Relaxed structures from a DFT study of these cases:
- HfCl4 adsorbed on a full inhibitor layer of (dimethylamino)trimethylsilane (bound by SiMe3(NMe2) → SiC3H9* + C2H6N*; 1.3 per nm²) on bare C54-TiSi2(001)
- the reaction [C2H6N]* + HfCl4 → Cl* + [C2H6N]HfCl3 at a full inhibitor layer of (dimethylamino)trimethylsilane (bound by SiMe3(NMe2) → SiC3H9* + C2H6N*; 1.3 per nm²) on bare C54-TiSi2(001)
- the reaction HfCl4 → HfCl4* (between the inhibitors) at a full inhibitor layer of (dimethylamino)trimethylsilane (bound by SiMe3(NMe2) → SiC3H9* + C2H6N*; 1.3 per nm²) on bare C54-TiSi2(001)
- the reaction HfCl4 → HfCl3* + Cl* at a full inhibitor layer of (dimethylamino)trimethylsilane (bound by SiMe3(NMe2) → SiC3H9* + C2H6N*; 1.3 per nm²) on bare C54-TiSi2(001)
- HfCl4 adsorbed on a full inhibitor layer of (dimethylamino)trimethylsilane (bound by SiMe3(NMe2) → SiC3H9* + C2H6N*; 1.3 per nm²), less one molecule per cell, on bare C54-TiSi2(001)

They can include metastable forms and reference structures, such as a clean host or a free molecule. Learned potentials proposed many of the starting structures, and made any amorphous part.

A slab (C10Cl4H30HfN2Si66Ti32), relaxed in r2SCAN+rVV10 with the first 48 atoms held:
145
Lattice="12.5473 0 0 -1.763 12.492 0 0 0 25" pbc="T T F"
Si 4.962 0.254 6
Ti 2.242 0.781 6
Si 12.07 1.307 6
Si 9.447 1.816 6
Ti 6.727 2.342 6
Si 4.008 2.869 6
Si 1.384 3.377 6
Ti 11.212 3.904 6
Si 8.493 4.43 6
Si 5.869 4.939 6
Ti 3.15 5.465 6
Si 0.43 5.992 6
Si 10.354 6.5 6
Ti 7.634 7.027 6
Si 4.915 7.553 6
Si 2.292 8.062 6
Ti -0.428 8.588 6
Si 9.4 9.115 6
Si 6.776 9.623 6
Ti 4.057 10.15 6
Si 1.338 10.676 6
Si -1.286 11.184 6
Ti 8.542 11.711 6
Si 5.822 12.238 6
Ti 0 0 8.127
Si 9.828 0.527 8.127
Si 7.204 1.035 8.127
Ti 4.485 1.562 8.127
Si 1.765 2.088 8.127
Si 11.689 2.596 8.127
Ti 8.97 3.123 8.127
Si 6.25 3.65 8.127
Si 3.627 4.158 8.127
Ti 0.907 4.684 8.127
Si 10.735 5.211 8.127
Si 8.112 5.719 8.127
Ti 5.392 6.246 8.127
Si 2.673 6.773 8.127
Si 0.049 7.281 8.127
Ti 9.877 7.808 8.127
Si 7.158 8.334 8.127
Si 4.534 8.842 8.127
Ti 1.815 9.369 8.127
Si -0.905 9.896 8.127
Si 9.019 10.404 8.127
Ti 6.299 10.931 8.127
Si 3.58 11.457 8.127
Si 0.956 11.965 8.127
Ti 6.262 0.002 10.227
Ti 2.7 3.126 10.24
Ti 11.667 6.222 10.242
Si 8.947 6.764 10.25
Si 0.949 8.261 10.228
Si 7.181 12.046 10.23
Si 3.559 0.543 10.294
Si 0.93 1.048 10.258
Si 8.024 2.077 10.259
Si 5.422 2.565 10.313
Si -0.008 3.655 10.266
Si 9.901 4.132 10.258
Ti 7.175 4.698 10.299
Si 4.467 5.194 10.309
Si 1.869 5.68 10.327
Si 6.303 7.279 10.285
Ti 3.62 7.789 10.324
Si 10.807 8.843 10.272
Si 5.349 9.95 10.266
Si 2.71 10.413 10.269
Si 9.845 11.46 10.281
Ti 10.781 1.566 10.385
Ti 8.078 9.35 10.396
Ti 0.011 10.968 10.367
Si 0.416 9.389 12.229
Si 7.752 3.315 12.306
Ti 9.419 5.452 12.329
Si 11.104 7.513 12.289
Ti 5.823 8.658 12.321
Si 3.058 9.189 12.334
Si 7.588 10.947 12.256
Si 11.492 0.105 12.401
Si 5.747 1.176 12.41
Si 3.178 1.869 12.35
Ti 0.515 2.37 12.362
Si -0.425 4.854 12.369
Si 6.687 6.159 12.445
Si 4.909 11.224 12.405
Ti 8.436 0.798 12.464
Ti 4.995 3.856 12.472
Si 2.334 4.354 12.468
Si 4.062 6.502 12.537
Ti 1.367 7.028 12.47
Ti 10.219 10.065 12.451
Ti 2.187 11.659 12.491
Si 10.344 2.963 12.571
Si 8.607 7.894 12.601
Si -0.3 12.46 12.63
N 9.015 8.839 14.189
N 0.602 11.901 14.206
H 7.096 9.767 14.287
H 0.452 7.328 14.359
H -0.412 10.034 14.368
H 9.156 0.139 14.703
H 3.198 1.304 14.71
H 7.844 1.381 14.668
Si 3.147 7.242 14.673
H 10.764 7.761 14.735
Si 10.144 2.468 14.869
C 7.859 9.334 14.947
C 0.001 10.825 15.003
C 8.828 1.115 15.096
Cl 5.646 3.341 15.058
C 1.266 7.077 15.072
C 2.786 0.419 15.197
C 9.877 8.198 15.196
H 8.618 4.406 15.269
H 3.395 4.928 15.331
H 3.272 9.688 15.268
H 11.993 0.883 15.408
H 1.043 6.073 15.441
H 0.002 2.557 15.54
H 7.403 8.521 15.529
H 4.833 8.912 15.488
C 3.755 8.771 15.607
H 8.152 10.131 15.641
H -0.809 11.22 15.633
C 11.709 1.884 15.742
C 9.54 4.032 15.727
H 10.303 4.815 15.656
H 9.342 7.4 15.727
H 0.748 10.359 15.656
H 1.943 0.732 15.824
C 3.784 5.831 15.822
H 4.875 5.897 15.816
H 1.797 12.488 15.847
H 1.093 7.796 15.879
H 10.198 8.941 15.936
H 8.608 0.938 16.154
H 3.557 8.641 16.677
H 11.573 1.857 16.829
H 9.338 3.857 16.788
H 3.35 6.012 16.81
Hf 4.509 3.673 17.122
Cl 2.218 3.373 17.454
Cl 5.224 1.64 17.991
Cl 5.558 5.096 18.627

A slab (C10Cl4H30HfN2Si66Ti32), relaxed in r2SCAN+rVV10 with the first 48 atoms held:
145
Lattice="12.5473 0 0 -1.763 12.492 0 0 0 25" pbc="T T F"
Si 4.962 0.254 6
Ti 2.242 0.781 6
Si 12.07 1.307 6
Si 9.447 1.816 6
Ti 6.727 2.342 6
Si 4.008 2.869 6
Si 1.384 3.377 6
Ti 11.212 3.904 6
Si 8.493 4.43 6
Si 5.869 4.939 6
Ti 3.15 5.465 6
Si 0.43 5.992 6
Si 10.354 6.5 6
Ti 7.634 7.027 6
Si 4.915 7.553 6
Si 2.292 8.062 6
Ti -0.428 8.588 6
Si 9.4 9.115 6
Si 6.776 9.623 6
Ti 4.057 10.15 6
Si 1.338 10.676 6
Si -1.286 11.184 6
Ti 8.542 11.711 6
Si 5.822 12.238 6
Ti 0 0 8.127
Si 9.828 0.527 8.127
Si 7.204 1.035 8.127
Ti 4.485 1.562 8.127
Si 1.765 2.088 8.127
Si 11.689 2.596 8.127
Ti 8.97 3.123 8.127
Si 6.25 3.65 8.127
Si 3.627 4.158 8.127
Ti 0.907 4.684 8.127
Si 10.735 5.211 8.127
Si 8.112 5.719 8.127
Ti 5.392 6.246 8.127
Si 2.673 6.773 8.127
Si 0.049 7.281 8.127
Ti 9.877 7.808 8.127
Si 7.158 8.334 8.127
Si 4.534 8.842 8.127
Ti 1.815 9.369 8.127
Si -0.905 9.896 8.127
Si 9.019 10.404 8.127
Ti 6.299 10.931 8.127
Si 3.58 11.457 8.127
Si 0.956 11.965 8.127
Ti 6.262 0.003 10.227
Ti 2.697 3.13 10.235
Ti 11.667 6.221 10.22
Si 8.948 6.76 10.248
Si 0.952 8.256 10.232
Si 7.184 12.041 10.227
Si 3.555 0.548 10.296
Si 0.923 1.055 10.264
Si 8.026 2.074 10.255
Si 5.42 2.565 10.315
Si -0.017 3.669 10.275
Si 9.904 4.135 10.259
Ti 7.174 4.698 10.307
Si 4.466 5.195 10.305
Si 1.869 5.678 10.331
Si 6.302 7.28 10.285
Ti 3.622 7.794 10.33
Si 10.815 8.825 10.288
Si 5.348 9.953 10.265
Si 2.707 10.418 10.268
Si 9.853 11.455 10.282
Ti 10.78 1.567 10.388
Ti 8.083 9.345 10.391
Ti 0.013 10.965 10.376
Si 0.402 9.369 12.24
Si 7.594 10.932 12.245
Si 7.738 3.287 12.305
Ti 9.379 5.446 12.334
Si 11.124 7.437 12.312
Ti 5.808 8.661 12.317
Si 3.041 9.206 12.335
Si 11.494 0.096 12.403
Si 5.765 1.176 12.414
Si 3.179 1.886 12.351
Ti 0.496 2.387 12.369
Si -0.487 4.921 12.384
Si 4.912 11.232 12.404
Ti 8.452 0.786 12.456
Ti 5.005 3.861 12.469
Si 2.335 4.348 12.471
Si 6.668 6.174 12.452
Si 4.059 6.473 12.527
Ti 1.376 7.004 12.478
Ti 10.234 10.063 12.457
Ti 2.191 11.673 12.493
Si 10.331 2.972 12.564
Si 8.617 7.903 12.595
Si -0.288 12.486 12.628
N 9.053 8.864 14.176
N 0.61 11.928 14.209
H 7.127 9.78 14.286
H 0.477 6.834 14.372
H -0.403 10.065 14.375
H 9.195 0.126 14.671
H 3.226 1.326 14.704
H 7.884 1.37 14.668
Si 3.153 7.234 14.678
H 10.819 7.814 14.732
Si 10.176 2.457 14.862
C 7.909 9.376 14.943
C -0.01 10.867 15.01
C 8.87 1.094 15.084
Cl 5.628 3.297 15.055
C 1.273 7.146 15.087
C 2.81 0.445 15.196
C 9.924 8.238 15.187
H 8.627 4.368 15.3
H 3.386 4.911 15.339
H 3.343 9.679 15.263
H 12.044 0.884 15.375
H 0.042 2.563 15.512
H 0.957 8.118 15.467
H 4.878 8.851 15.508
H 10.313 4.807 15.642
H 7.47 8.578 15.558
C 3.793 8.748 15.612
H 8.211 10.195 15.605
H -0.835 11.27 15.614
C 11.756 1.881 15.717
C 9.567 4.011 15.735
H 4.901 5.86 15.748
H 9.399 7.435 15.721
H 0.722 10.416 15.69
H 3.587 0.016 15.838
H 1.976 0.766 15.831
C 3.81 5.813 15.801
H 1.156 6.4 15.878
H 10.229 8.99 15.923
H 8.66 0.899 16.141
H 3.577 8.63 16.68
H 11.631 1.848 16.805
H 9.396 3.832 16.801
H 3.422 6.017 16.803
Hf 4.548 3.693 17.136
Cl 2.263 3.402 17.514
Cl 5.277 1.68 18.038
Cl 5.633 5.149 18.585

A slab (C10H30N2Si66Ti32), relaxed in r2SCAN+rVV10 with the first 48 atoms held:
140
Lattice="12.5473 0 0 -1.763 12.492 0 0 0 25" pbc="T T F"
Si 4.962 0.254 6
Ti 2.242 0.781 6
Si 12.07 1.307 6
Si 9.447 1.816 6
Ti 6.727 2.342 6
Si 4.008 2.869 6
Si 1.384 3.377 6
Ti 11.212 3.904 6
Si 8.493 4.43 6
Si 5.869 4.939 6
Ti 3.15 5.465 6
Si 0.43 5.992 6
Si 10.354 6.5 6
Ti 7.634 7.027 6
Si 4.915 7.553 6
Si 2.292 8.062 6
Ti -0.428 8.588 6
Si 9.4 9.115 6
Si 6.776 9.623 6
Ti 4.057 10.15 6
Si 1.338 10.676 6
Si -1.286 11.184 6
Ti 8.542 11.711 6
Si 5.822 12.238 6
Ti 0 0 8.127
Si 9.828 0.527 8.127
Si 7.204 1.035 8.127
Ti 4.485 1.562 8.127
Si 1.765 2.088 8.127
Si 11.689 2.596 8.127
Ti 8.97 3.123 8.127
Si 6.25 3.65 8.127
Si 3.627 4.158 8.127
Ti 0.907 4.684 8.127
Si 10.735 5.211 8.127
Si 8.112 5.719 8.127
Ti 5.392 6.246 8.127
Si 2.673 6.773 8.127
Si 0.049 7.281 8.127
Ti 9.877 7.808 8.127
Si 7.158 8.334 8.127
Si 4.534 8.842 8.127
Ti 1.815 9.369 8.127
Si -0.905 9.896 8.127
Si 9.019 10.404 8.127
Ti 6.299 10.931 8.127
Si 3.58 11.457 8.127
Si 0.956 11.965 8.127
Ti 6.262 0.009 10.238
Ti 2.701 3.122 10.22
Ti -0.877 6.22 10.219
Si 0.95 8.254 10.232
Si 7.182 12.048 10.227
Si 3.549 0.545 10.296
Si 0.925 1.054 10.264
Si 8.023 2.092 10.275
Si 5.427 2.549 10.294
Si -0.022 3.67 10.275
Si 9.901 4.143 10.26
Ti 7.169 4.7 10.299
Si 4.463 5.191 10.284
Si 1.865 5.678 10.318
Si 8.95 6.768 10.252
Si 6.323 7.277 10.287
Si 10.818 8.822 10.286
Si 5.357 9.957 10.266
Si 2.701 10.421 10.265
Si 9.852 11.461 10.282
Ti 10.773 1.572 10.384
Ti 3.63 7.786 10.367
Ti 8.087 9.35 10.395
Ti 0.013 10.96 10.383
Si 0.455 9.367 12.248
Si 7.729 3.343 12.343
Ti 9.4 5.462 12.341
Si 11.151 7.446 12.311
Ti 5.815 8.657 12.312
Si 3.075 9.262 12.334
Si 7.588 10.939 12.251
Si 11.475 0.106 12.401
Si 5.73 1.179 12.444
Si 3.155 1.893 12.352
Ti 0.497 2.388 12.371
Ti 5.001 3.857 12.39
Si 2.325 4.343 12.418
Si -0.469 4.93 12.388
Si 4.916 11.239 12.418
Ti 8.446 0.799 12.453
Si 6.65 6.137 12.459
Ti 1.352 6.978 12.477
Ti 10.254 10.076 12.45
Ti 2.17 11.666 12.492
Si 10.336 2.983 12.554
Si 4.097 6.396 12.571
Si 8.631 7.916 12.607
Si -0.317 12.474 12.626
N 9.13 8.897 14.177
N 0.588 11.925 14.207
H 7.232 9.865 14.34
H -0.436 10.068 14.354
H 9.274 0.178 14.689
H 3.172 1.334 14.713
H 7.957 1.41 14.744
H 1.014 6.139 14.684
H 10.862 7.771 14.711
H 1.223 7.93 14.67
Si 3.497 6.764 14.836
Si 10.234 2.513 14.862
C 8.041 9.482 14.972
C -0.012 10.847 14.998
C 8.953 1.135 15.131
C 1.614 6.981 15.072
C 2.791 0.435 15.197
C 9.991 8.235 15.174
H 12.165 0.999 15.339
H 8.667 4.401 15.344
H 4.011 9.187 15.274
H 3.445 4.332 15.404
H 0.104 2.696 15.482
H 10.356 4.875 15.606
H 5.407 8.151 15.601
H 8.402 10.325 15.574
H 0.737 10.364 15.637
H -0.814 11.238 15.64
C 11.845 1.982 15.692
C 9.631 4.066 15.742
H 5.046 5.028 15.707
H 9.437 7.457 15.716
C 4.32 8.227 15.694
H 7.618 8.732 15.652
H 3.592 0.013 15.812
C 3.97 5.211 15.789
H 1.964 0.726 15.857
H 10.338 8.974 15.906
H 1.383 7.012 16.141
H 8.784 0.919 16.191
H 11.733 1.935 16.781
H 9.512 3.899 16.817
H 4.085 8.227 16.764
H 3.727 5.316 16.852

A slab (C10Cl4H30HfN2Si66Ti32), relaxed in r2SCAN+rVV10 with the first 48 atoms held:
145
Lattice="12.5473 0 0 -1.763 12.492 0 0 0 25" pbc="T T F"
Si 4.962 0.254 6
Ti 2.242 0.781 6
Si 12.07 1.307 6
Si 9.447 1.816 6
Ti 6.727 2.342 6
Si 4.008 2.869 6
Si 1.384 3.377 6
Ti 11.212 3.904 6
Si 8.493 4.43 6
Si 5.869 4.939 6
Ti 3.15 5.465 6
Si 0.43 5.992 6
Si 10.354 6.5 6
Ti 7.634 7.027 6
Si 4.915 7.553 6
Si 2.292 8.062 6
Ti -0.428 8.588 6
Si 9.4 9.115 6
Si 6.776 9.623 6
Ti 4.057 10.15 6
Si 1.338 10.676 6
Si -1.286 11.184 6
Ti 8.542 11.711 6
Si 5.822 12.238 6
Ti 0 0 8.127
Si 9.828 0.527 8.127
Si 7.204 1.035 8.127
Ti 4.485 1.562 8.127
Si 1.765 2.088 8.127
Si 11.689 2.596 8.127
Ti 8.97 3.123 8.127
Si 6.25 3.65 8.127
Si 3.627 4.158 8.127
Ti 0.907 4.684 8.127
Si 10.735 5.211 8.127
Si 8.112 5.719 8.127
Ti 5.392 6.246 8.127
Si 2.673 6.773 8.127
Si 0.049 7.281 8.127
Ti 9.877 7.808 8.127
Si 7.158 8.334 8.127
Si 4.534 8.842 8.127
Ti 1.815 9.369 8.127
Si -0.905 9.896 8.127
Si 9.019 10.404 8.127
Ti 6.299 10.931 8.127
Si 3.58 11.457 8.127
Si 0.956 11.965 8.127
Si 5.384 2.646 10.241
Si -0.003 3.64 10.248
Ti 7.202 4.685 10.231
Si 8.97 6.775 10.247
Si 5.424 9.87 10.232
Si 7.187 12.015 10.227
Si 3.599 0.487 10.261
Si 0.919 0.997 10.262
Ti 10.757 1.576 10.318
Si 8.031 2.106 10.285
Ti 2.679 3.117 10.296
Si 9.904 4.135 10.253
Si 1.859 5.751 10.282
Ti -0.879 6.236 10.285
Si 6.334 7.26 10.283
Ti 3.651 7.751 10.342
Si 0.901 8.372 10.336
Si 10.807 8.872 10.254
Si 2.72 10.4 10.255
Si 9.844 11.454 10.287
Ti 4.527 12.478 10.259
Si 4.458 5.197 10.352
Ti 8.097 9.341 10.383
Ti 0.018 10.95 10.351
Si 5.794 1.43 12.238
Si 11.43 0.244 12.331
Si 3.176 1.645 12.33
Ti 0.557 2.348 12.339
Si 7.734 3.42 12.322
Ti 9.474 5.467 12.313
Si 11.107 7.649 12.265
Si 3.079 9.163 12.295
Si 7.623 10.928 12.27
Si 5.047 11.034 12.269
Ti 8.475 0.813 12.437
Si 2.222 4.593 12.359
Si -0.4 4.739 12.371
Si 6.743 6.036 12.364
Ti 5.785 8.556 12.395
Ti 4.962 3.821 12.528
Ti 1.318 7.086 12.517
Si 0.527 9.641 12.475
Ti 10.217 10.1 12.531
Ti 2.373 11.671 12.451
Si 10.368 2.864 12.577
Si 8.605 7.915 12.603
Si -0.362 12.326 12.597
Si 4.241 6.267 12.75
N 9.011 8.793 14.208
H 5.786 3.052 14.334
H 7.471 1.095 14.39
H 7.174 9.873 14.383
N -0.331 12.001 14.376
H -1.16 10.081 14.469
H 10.164 11.421 14.536
H 10.69 7.571 14.713
Hf 2.01 9.489 14.693
Si 9.789 2.306 14.838
C -1.355 11.109 14.84
Cl 2.933 11.84 14.837
Cl 1.12 7.143 14.921
H 7.002 12.45 14.903
C 8.4 0.989 14.987
H 4.132 2.905 15.006
C 5.031 3.525 14.995
H 8.281 4.312 15.048
Si 4.657 5.422 15.008
Cl 4.405 8.812 15.033
C 7.956 9.433 15.009
H 2.683 1.038 15.068
H 6.943 6.51 15.112
H 0.958 1.437 15.179
C 9.833 8.051 15.186
C 1.695 0.625 15.271
H 9.949 4.674 15.533
C 9.155 3.919 15.57
H 8.375 10.238 15.625
H 9.233 7.282 15.689
H 7.479 8.71 15.678
H 11.444 0.699 15.849
C 6.184 6.175 15.821
H -1.351 11.008 15.927
H 8.019 1.086 16.009
H 5.508 3.409 15.973
H 2.416 4.894 16.008
H 10.212 8.733 15.953
C 11.037 1.679 16.095
H 11.868 2.375 16.22
H 1.686 0.276 16.308
C 3.329 5.392 16.335
H 5.882 7.028 16.429
H 6.647 5.434 16.478
H 8.89 3.781 16.624
H 3.071 6.389 16.686
Cl 0.978 9.872 16.849
H 10.527 1.599 17.06
H 3.745 4.827 17.177

A slab (C10Cl4H30HfN2Si66Ti32), relaxed in r2SCAN+rVV10 with the first 48 atoms held:
145
Lattice="12.5473 0 0 -1.763 12.492 0 0 0 25" pbc="T T F"
Si 4.962 0.254 6
Ti 2.242 0.781 6
Si 12.07 1.307 6
Si 9.447 1.816 6
Ti 6.727 2.342 6
Si 4.008 2.869 6
Si 1.384 3.377 6
Ti 11.212 3.904 6
Si 8.493 4.43 6
Si 5.869 4.939 6
Ti 3.15 5.465 6
Si 0.43 5.992 6
Si 10.354 6.5 6
Ti 7.634 7.027 6
Si 4.915 7.553 6
Si 2.292 8.062 6
Ti -0.428 8.588 6
Si 9.4 9.115 6
Si 6.776 9.623 6
Ti 4.057 10.15 6
Si 1.338 10.676 6
Si -1.286 11.184 6
Ti 8.542 11.711 6
Si 5.822 12.238 6
Ti 0 0 8.127
Si 9.828 0.527 8.127
Si 7.204 1.035 8.127
Ti 4.485 1.562 8.127
Si 1.765 2.088 8.127
Si 11.689 2.596 8.127
Ti 8.97 3.123 8.127
Si 6.25 3.65 8.127
Si 3.627 4.158 8.127
Ti 0.907 4.684 8.127
Si 10.735 5.211 8.127
Si 8.112 5.719 8.127
Ti 5.392 6.246 8.127
Si 2.673 6.773 8.127
Si 0.049 7.281 8.127
Ti 9.877 7.808 8.127
Si 7.158 8.334 8.127
Si 4.534 8.842 8.127
Ti 1.815 9.369 8.127
Si -0.905 9.896 8.127
Si 9.019 10.404 8.127
Ti 6.299 10.931 8.127
Si 3.58 11.457 8.127
Si 0.956 11.965 8.127
Si 3.591 0.493 10.226
Si 0.938 8.283 10.217
Si 5.386 9.91 10.238
Si 7.198 12.033 10.232
Ti 4.51 12.482 10.224
Si 0.903 1.066 10.31
Si 8.033 2.069 10.262
Si 5.413 2.598 10.269
Ti 2.698 3.149 10.303
Si -0.012 3.643 10.332
Si 9.907 4.122 10.258
Ti 7.187 4.681 10.263
Si 4.473 5.211 10.317
Si 1.855 5.73 10.302
Ti 11.658 6.225 10.259
Si 8.961 6.768 10.256
Si 6.329 7.275 10.257
Si 10.789 8.856 10.257
Si 2.71 10.39 10.258
Ti 0.007 10.976 10.345
Si 9.848 11.478 10.296
Ti 10.76 1.57 10.379
Ti 3.647 7.776 10.377
Ti 8.09 9.353 10.382
Si 3.201 1.669 12.236
Si 11.033 7.546 12.249
Si 0.387 9.422 12.21
Si 5.746 1.291 12.298
Si 7.7 3.3 12.299
Ti 9.369 5.427 12.335
Si 6.64 6.093 12.341
Ti 5.826 8.62 12.31
Si 3.01 9.216 12.333
Si 7.562 10.908 12.259
Si 4.919 11.095 12.316
Si 11.467 0.144 12.429
Si 2.25 4.614 12.411
Si -0.498 4.921 12.429
Ti 1.265 7.041 12.442
Ti 2.211 11.657 12.446
Ti 8.43 0.784 12.477
Ti 0.58 2.416 12.525
Ti 4.976 3.842 12.531
Ti 10.239 10.073 12.471
Si 10.197 2.842 12.634
Si 8.567 7.937 12.64
Si -0.3 12.403 12.644
Si 4.209 6.457 12.753
N 9.14 8.926 14.191
N 0.661 11.806 14.161
H 7.321 0.692 14.283
H -0.487 10.023 14.376
H 7.328 10.031 14.428
H 3.466 1.122 14.65
Hf 0.727 4.886 14.641
H 10.765 7.622 14.68
Cl 4.962 3.413 14.817
Si 9.545 2.129 14.867
Cl 1.086 7.335 14.861
C 8.205 0.742 14.955
Cl 1.025 2.484 14.989
C 8.18 9.68 15.019
C 0.048 10.76 14.986
C 3.163 0.179 15.101
Si 4.426 6.91 15.138
H 6.918 7.23 15.128
H 6.859 12.232 15.071
C 9.979 8.198 15.167
H 7.591 3.588 15.333
H 9.07 4.572 15.287
H 4.906 9.368 15.255
H 3.167 9.105 15.352
H 2.306 12.149 15.439
H 6.506 5.561 15.509
H 8.663 10.558 15.463
C 8.649 3.614 15.601
H 2.923 4.948 15.646
H 0.805 10.207 15.55
H 11.363 0.619 15.709
C 6.208 6.597 15.663
C 4.133 8.706 15.661
H -0.664 11.206 15.693
H 9.372 7.507 15.763
H 7.789 9.056 15.83
H 7.714 1.008 15.897
H 10.455 8.907 15.852
H 2.56 0.408 15.985
C 10.745 1.415 16.129
C 3.372 5.765 16.241
Cl 11.588 5.069 16.328
H 11.399 2.18 16.541
H 8.731 3.577 16.692
H 6.297 6.822 16.732
H 2.608 6.298 16.804
H 4.198 8.767 16.754
H 10.149 0.997 16.947
H 4.023 5.23 16.937

A slab (C8ClH24NSi66Ti32), relaxed in r2SCAN+rVV10 with the first 48 atoms held:
132
Lattice="12.5473 0 0 -1.763 12.492 0 0 0 25" pbc="T T F"
Si 4.962 0.254 6
Ti 2.242 0.781 6
Si 12.07 1.307 6
Si 9.447 1.816 6
Ti 6.727 2.342 6
Si 4.008 2.869 6
Si 1.384 3.377 6
Ti 11.212 3.904 6
Si 8.493 4.43 6
Si 5.869 4.939 6
Ti 3.15 5.465 6
Si 0.43 5.992 6
Si 10.354 6.5 6
Ti 7.634 7.027 6
Si 4.915 7.553 6
Si 2.292 8.062 6
Ti -0.428 8.588 6
Si 9.4 9.115 6
Si 6.776 9.623 6
Ti 4.057 10.15 6
Si 1.338 10.676 6
Si -1.286 11.184 6
Ti 8.542 11.711 6
Si 5.822 12.238 6
Ti 0 0 8.127
Si 9.828 0.527 8.127
Si 7.204 1.035 8.127
Ti 4.485 1.562 8.127
Si 1.765 2.088 8.127
Si 11.689 2.596 8.127
Ti 8.97 3.123 8.127
Si 6.25 3.65 8.127
Si 3.627 4.158 8.127
Ti 0.907 4.684 8.127
Si 10.735 5.211 8.127
Si 8.112 5.719 8.127
Ti 5.392 6.246 8.127
Si 2.673 6.773 8.127
Si 0.049 7.281 8.127
Ti 9.877 7.808 8.127
Si 7.158 8.334 8.127
Si 4.534 8.842 8.127
Ti 1.815 9.369 8.127
Si -0.905 9.896 8.127
Si 9.019 10.404 8.127
Ti 6.299 10.931 8.127
Si 3.58 11.457 8.127
Si 0.956 11.965 8.127
Ti -0.873 6.224 10.232
Si 5.381 9.897 10.246
Si 7.183 12.029 10.219
Ti 6.27 0.006 10.3
Si 3.564 0.536 10.315
Si 0.924 1.043 10.257
Si 8.016 2.13 10.3
Si 5.402 2.609 10.256
Ti 2.695 3.122 10.25
Si -0.02 3.66 10.293
Si 9.91 4.162 10.268
Ti 7.18 4.697 10.27
Si 4.449 5.207 10.279
Si 1.855 5.699 10.321
Si 8.951 6.767 10.266
Si 6.346 7.244 10.293
Ti 3.627 7.788 10.324
Si 0.928 8.303 10.283
Si 10.825 8.827 10.282
Si 2.71 10.433 10.274
Ti 0.033 10.93 10.288
Si 9.874 11.455 10.268
Ti 10.743 1.584 10.352
Ti 8.101 9.343 10.398
Si 11.299 0.135 12.348
Si 5.738 1.431 12.338
Si 11.185 7.489 12.298
Ti 5.848 8.587 12.326
Si 3.064 9.214 12.313
Si 7.544 10.903 12.257
Si -0.463 12.346 12.344
Ti 8.456 0.793 12.424
Si 3.158 1.851 12.408
Ti 0.504 2.346 12.412
Si 7.681 3.446 12.4
Ti 4.914 3.884 12.405
Si 2.266 4.402 12.417
Si -0.421 4.902 12.405
Ti 9.442 5.486 12.369
Si 0.439 9.483 12.351
Si 4.991 11.043 12.355
Si 10.332 2.956 12.54
Si 6.655 5.981 12.459
Si 4.072 6.462 12.518
Ti 1.378 7.027 12.501
Ti 10.303 10.138 12.468
Si 8.708 7.975 12.631
Ti 2.244 11.701 12.571
N 9.235 8.996 14.18
H 7.339 9.955 14.397
H 0.822 6.593 14.563
H 9.165 0.124 14.682
H 7.903 1.414 14.722
H 10.994 7.888 14.667
Si 10.216 2.433 14.84
Si 3.452 6.908 14.777
Cl 2.241 11.672 14.869
C 8.173 9.591 15.005
C 8.888 1.099 15.11
C 1.586 7.174 15.126
H 1.314 8.232 15.116
H 12.193 0.921 15.248
C 10.155 8.382 15.157
H 3.975 9.336 15.213
H 8.69 4.343 15.353
H 3.425 4.474 15.375
H 5.409 8.302 15.41
H 0.072 2.627 15.464
C 11.835 1.879 15.634
H 10.392 4.798 15.571
H 5.041 5.174 15.576
C 4.328 8.369 15.58
H 8.555 10.441 15.581
C 9.66 3.998 15.725
C 3.971 5.359 15.713
H 7.776 8.849 15.71
H 9.632 7.641 15.774
H 10.557 9.158 15.818
H 1.422 6.799 16.143
H 8.706 0.903 16.172
H 11.727 1.782 16.72
H 4.177 8.348 16.665
H 9.568 3.832 16.803
H 3.788 5.48 16.785
